Relaxed point defects in ZnMg4O5 (C2/m)

Each is one defect in a periodic cell, named by the atoms that it adds and removes. Nearby atoms may have rearranged, and its site needn't be the most stable one. Unless it was free, the lattice is the bulk crystal's, which may come from another functional.

Al in place of one Mg atom (AlMg31O40Zn8, charge -1), loosely relaxed in r2SCAN:
80
Lattice="-1.7159 0 -9.7367 4.3077 7.4575 -4.8684 4.3077 -7.4575 -4.8684" pbc="T T T"
Mg 6.037 0 -17.057
O 4.286 -3.024 -15.839
O 4.186 0 -15.755
O 4.289 3.025 -15.837
Zn 5.211 -1.515 -14.598
Al 2.631 0 -14.606
Zn 5.211 1.515 -14.596
O 3.454 -4.445 -13.381
O 3.473 -1.455 -13.438
O 6.039 0 -13.361
O 3.472 1.458 -13.44
O 3.454 4.444 -13.382
Mg 1.708 -4.49 -12.173
Mg 4.314 -2.977 -12.172
Mg 1.75 -1.529 -12.153
Mg 6.851 -1.515 -12.159
Mg 4.316 0.001 -12.162
Mg 1.75 1.529 -12.152
Mg 6.85 1.514 -12.156
Mg 4.315 2.975 -12.172
Mg 1.706 4.49 -12.174
O 2.569 -5.969 -10.981
O 5.142 -4.442 -10.969
O 2.578 -3.013 -10.979
O 0.028 -1.475 -10.996
O 5.183 -1.496 -10.969
O 7.694 -0.002 -10.977
O 0.027 1.472 -10.996
O 5.182 1.496 -10.968
O 2.578 3.013 -10.98
O 5.141 4.437 -10.972
O 2.569 5.967 -10.983
O 2.615 -0.002 -10.92
Mg 3.449 -4.47 -9.73
Mg 0.859 -2.983 -9.745
Mg 6.022 -3.021 -9.725
Zn 3.451 -1.488 -9.716
Mg 0.859 -0.001 -9.746
Mg 6.014 0.001 -9.726
Zn 3.448 1.488 -9.716
Mg 0.857 2.982 -9.748
Mg 6.02 3.022 -9.724
Mg 3.449 4.469 -9.73
O -0.899 0.001 -8.576
O 1.72 -4.421 -8.504
O 4.307 -2.994 -8.489
O 1.707 -1.507 -8.515
O 6.841 -1.479 -8.483
O 4.329 0.002 -8.467
O 1.705 1.506 -8.515
O 6.841 1.481 -8.483
O 4.306 2.993 -8.488
O 1.717 4.419 -8.505
O 4.169 -5.911 -8.439
O 4.169 5.911 -8.442
Mg 5.162 -4.497 -7.311
Mg 2.56 -2.962 -7.279
Mg -0.026 -1.534 -7.337
Mg 5.167 -1.509 -7.301
Mg 2.54 0.001 -7.291
Mg -0.027 1.53 -7.334
Mg 5.167 1.511 -7.299
Mg 2.561 2.96 -7.278
Mg 5.162 4.497 -7.314
O 0.701 -0.004 -6.368
O 3.415 -4.425 -6.073
O 3.417 4.426 -6.075
O 3.551 -1.405 -6.034
O 3.554 1.405 -6.034
Zn 4.284 -5.964 -4.888
Mg 4.291 -2.982 -4.858
Mg -0.835 0 -4.887
Mg 4.291 2.984 -4.859
Zn 4.285 5.965 -4.888
Zn 1.666 -1.303 -4.808
Zn 1.669 1.307 -4.803
O 2.605 -3.02 -3.623
O 3.07 0 -3.573
O 2.607 3.024 -3.622
Mg 0.798 -0.002 -2.446

Al in place of one Mg atom (AlMg31O40Zn8, charge +1), loosely relaxed in r2SCAN:
80
Lattice="-1.7159 0 -9.7367 4.3077 7.4575 -4.8684 4.3077 -7.4575 -4.8684" pbc="T T T"
Mg 6.033 0.001 -17.045
O 4.197 -3.008 -15.761
O 4.296 -0.004 -15.848
O 4.308 3.016 -15.848
Zn 5.2 -1.48 -14.612
Zn 5.174 1.496 -14.611
Mg 2.594 2.98 -14.606
O 3.412 -4.356 -13.458
O 3.37 -1.591 -13.459
O 6.043 -0.01 -13.366
O 3.435 1.477 -13.369
O 3.473 4.448 -13.386
Mg 1.73 -4.498 -12.168
Mg 4.32 -2.966 -12.17
Mg 1.729 -1.5 -12.168
Mg 6.895 -1.511 -12.172
Mg 4.317 0.007 -12.169
Mg 1.726 1.505 -12.177
Mg 6.89 1.493 -12.182
Mg 4.316 2.974 -12.171
Mg 1.747 4.492 -12.186
O 2.622 -5.968 -10.984
O 5.152 -4.455 -10.981
O 2.579 -3.008 -10.977
O 0.035 -1.498 -10.984
O 5.187 -1.483 -10.985
O 2.583 0.001 -10.995
O 7.733 0.007 -10.983
O 0.028 1.49 -10.973
O 5.207 1.496 -10.974
O 2.565 3.016 -10.974
O 5.166 4.454 -10.963
O 2.608 5.966 -10.978
Mg 3.45 -4.471 -9.742
Mg 0.876 -2.983 -9.739
Mg 6.027 -2.985 -9.742
Zn 3.449 -1.498 -9.741
Mg 0.87 -0.001 -9.746
Mg 6.029 0 -9.734
Zn 3.45 1.502 -9.739
Mg 0.873 2.982 -9.744
Mg 6.026 2.981 -9.74
Mg 3.449 4.471 -9.741
O 4.279 -5.964 -8.495
O 1.75 -4.454 -8.499
O 4.322 -3.009 -8.508
O 1.715 -1.481 -8.494
O 6.865 -1.499 -8.496
O -0.833 0.008 -8.496
O 4.317 -0.002 -8.485
O 1.691 1.498 -8.509
O 6.874 1.492 -8.51
O 4.336 3.018 -8.507
O 1.735 4.453 -8.518
O 4.294 5.961 -8.502
Mg 5.172 -4.494 -7.31
Mg 2.583 -2.965 -7.309
Mg 0.007 -1.509 -7.308
Mg 5.17 -1.503 -7.311
Mg 2.581 0.012 -7.311
Mg 0.007 1.5 -7.303
Mg 5.173 1.505 -7.305
Mg 2.585 2.973 -7.31
Mg 5.158 4.491 -7.293
O 0.854 -0.002 -6.115
O 3.466 1.48 -6.108
O 3.432 4.446 -6.094
O 3.483 -4.365 -6.028
O 3.526 -1.58 -6.024
Zn 4.309 -5.995 -4.873
Al 4.308 -2.994 -4.884
Zn 1.699 -1.48 -4.871
Mg -0.858 0.001 -4.868
Mg 4.309 0.011 -4.872
Zn 1.725 1.499 -4.866
Zn 4.309 5.956 -4.871
O 2.717 -3.009 -3.725
O 2.604 -0.005 -3.633
O 2.594 3.017 -3.631
Mg 0.865 0 -2.437

Al in place of one Mg atom (AlMg31O40Zn8, charge +1), loosely relaxed in HSE06:
80
Lattice="-1.7159 0 -9.7367 4.3077 7.4575 -4.8684 4.3077 -7.4575 -4.8684" pbc="T T T"
Mg 6.038 0.003 -17.042
O 4.306 -2.998 -15.822
O 4.296 -0.014 -15.833
O 4.303 3.003 -15.835
Zn 2.599 -5.962 -14.61
Zn 5.202 -1.494 -14.627
Zn 5.17 1.494 -14.605
Mg 2.597 2.98 -14.606
O 3.46 -4.45 -13.382
O 6.04 -0.013 -13.372
O 3.425 1.482 -13.37
O 3.466 4.459 -13.394
O 3.315 -1.499 -13.291
Mg 1.729 -4.496 -12.172
Mg 4.32 -2.971 -12.18
Al 1.726 -1.511 -12.174
Mg 6.896 -1.503 -12.171
Mg 4.314 -0.002 -12.173
Mg 1.73 1.503 -12.171
Mg 6.896 1.499 -12.175
Mg 4.312 2.967 -12.177
Mg 1.733 4.483 -12.173
O 0.142 -1.495 -11.051
O 2.517 -0.11 -11.061
O 2.616 -5.956 -10.974
O 5.146 -4.439 -10.972
O 2.53 -2.919 -11.043
O 5.188 -1.489 -10.972
O 7.752 -0.011 -10.974
O 0.034 1.484 -10.976
O 5.18 1.482 -10.971
O 2.583 2.989 -10.959
O 5.171 4.449 -10.96
O 2.62 5.969 -10.978
Mg 3.451 -4.478 -9.736
Mg 0.866 -2.988 -9.74
Mg 6.03 -2.981 -9.741
Zn 3.461 -1.488 -9.722
Mg 0.871 -0.001 -9.739
Mg 6.03 0 -9.738
Zn 3.466 1.517 -9.722
Mg 0.863 2.98 -9.738
Mg 6.029 2.98 -9.744
Mg 3.459 4.479 -9.74
O 4.306 -5.974 -8.509
O 1.747 -4.45 -8.522
O 4.316 -3.011 -8.521
O 1.706 -1.491 -8.509
O 6.863 -1.491 -8.498
O -0.836 -0.013 -8.515
O 4.317 0.01 -8.506
O 1.724 1.489 -8.519
O 6.869 1.502 -8.507
O 4.337 3.021 -8.503
O 1.732 4.463 -8.521
O 4.294 5.97 -8.505
Mg 5.172 -4.49 -7.3
Mg 2.589 -2.971 -7.307
Mg 0.007 -1.504 -7.307
Mg 5.168 -1.506 -7.302
Mg 2.588 -0.002 -7.306
Mg 0.005 1.508 -7.317
Mg 5.172 1.504 -7.297
Mg 2.588 2.981 -7.302
Mg 5.17 4.49 -7.299
O 3.428 -4.449 -6.088
O 3.467 -1.491 -6.103
O 0.858 0.014 -6.106
O 3.456 1.487 -6.09
O 3.45 4.464 -6.089
Mg 4.312 -2.985 -4.877
Zn 1.714 -1.487 -4.888
Mg -0.854 0.001 -4.871
Mg 4.307 -0.006 -4.871
Zn 1.715 1.514 -4.885
Zn 4.28 5.964 -4.848
O 2.651 -2.921 -3.573
O 2.658 -0.105 -3.552
O 2.593 2.989 -3.647
Mg 0.862 -0.002 -2.436

Al in place of one Mg atom (AlMg31O40Zn8, atomic moments summing to 0.6 μB), relaxed in HSE06:
80
Lattice="-1.7159 0 -9.7367 4.3077 7.4575 -4.8684 4.3077 -7.4575 -4.8684" pbc="T T T"
Mg 6.038 0.003 -17.042
O 4.299 -3.009 -15.83
O 4.292 -0.012 -15.841
O 4.302 3.011 -15.835
Zn 5.204 -1.493 -14.63
Zn 5.171 1.492 -14.605
O 3.468 -4.445 -13.38
O 6.043 -0.007 -13.365
O 3.422 1.483 -13.369
O 3.468 4.451 -13.388
O 3.313 -1.501 -13.296
Mg 1.731 -4.498 -12.175
Mg 4.316 -2.966 -12.18
Al 1.73 -1.51 -12.174
Mg 6.896 -1.504 -12.176
Mg 4.31 -0.003 -12.174
Mg 1.73 1.5 -12.174
Mg 6.896 1.502 -12.175
Mg 4.313 2.965 -12.177
Mg 1.729 4.484 -12.174
O 0.144 -1.501 -11.055
O 2.513 -0.119 -11.066
O 2.618 -5.955 -10.975
O 5.143 -4.432 -10.976
O 2.524 -2.93 -11.043
O 5.193 -1.487 -10.977
O 7.747 -0.011 -10.983
O 0.037 1.482 -10.979
O 5.185 1.481 -10.974
O 2.581 2.994 -10.967
O 5.165 4.442 -10.963
O 2.624 5.967 -10.982
Mg 3.453 -4.475 -9.737
Mg 0.864 -2.987 -9.736
Mg 6.027 -2.981 -9.741
Zn 3.462 -1.483 -9.724
Mg 0.871 -0.003 -9.742
Mg 6.031 0.001 -9.739
Zn 3.467 1.523 -9.717
Mg 0.867 2.982 -9.742
Mg 6.033 2.982 -9.744
Mg 3.455 4.477 -9.739
O 4.298 -5.975 -8.505
O 1.751 -4.442 -8.521
O 4.318 -3.014 -8.518
O 1.703 -1.489 -8.508
O 6.859 -1.489 -8.498
O -0.832 -0.009 -8.509
O 4.323 0.013 -8.5
O 1.714 1.486 -8.517
O 6.866 1.503 -8.504
O 4.343 3.027 -8.503
O 1.734 4.455 -8.516
O 4.289 5.969 -8.505
Mg 5.171 -4.493 -7.303
Mg 2.587 -2.967 -7.307
Mg 0.007 -1.506 -7.31
Mg 5.168 -1.506 -7.303
Mg 2.589 0.001 -7.305
Mg 0.003 1.507 -7.314
Mg 5.174 1.508 -7.295
Mg 2.588 2.976 -7.305
Mg 5.166 4.491 -7.3
O 3.426 -4.443 -6.09
O 3.473 -1.492 -6.105
O 0.85 0.007 -6.115
O 3.464 1.488 -6.095
O 3.439 4.453 -6.097
Zn 4.313 -5.965 -4.874
Mg 4.312 -2.988 -4.875
Zn 1.714 -1.484 -4.89
Mg -0.855 0.002 -4.872
Mg 4.305 -0.003 -4.871
Zn 1.713 1.514 -4.888
Mg 4.309 2.984 -4.87
Zn 4.279 5.963 -4.851
O 2.65 -2.928 -3.57
O 2.597 2.998 -3.644
O 2.66 -0.11 -3.55
Mg 0.863 -0.004 -2.439
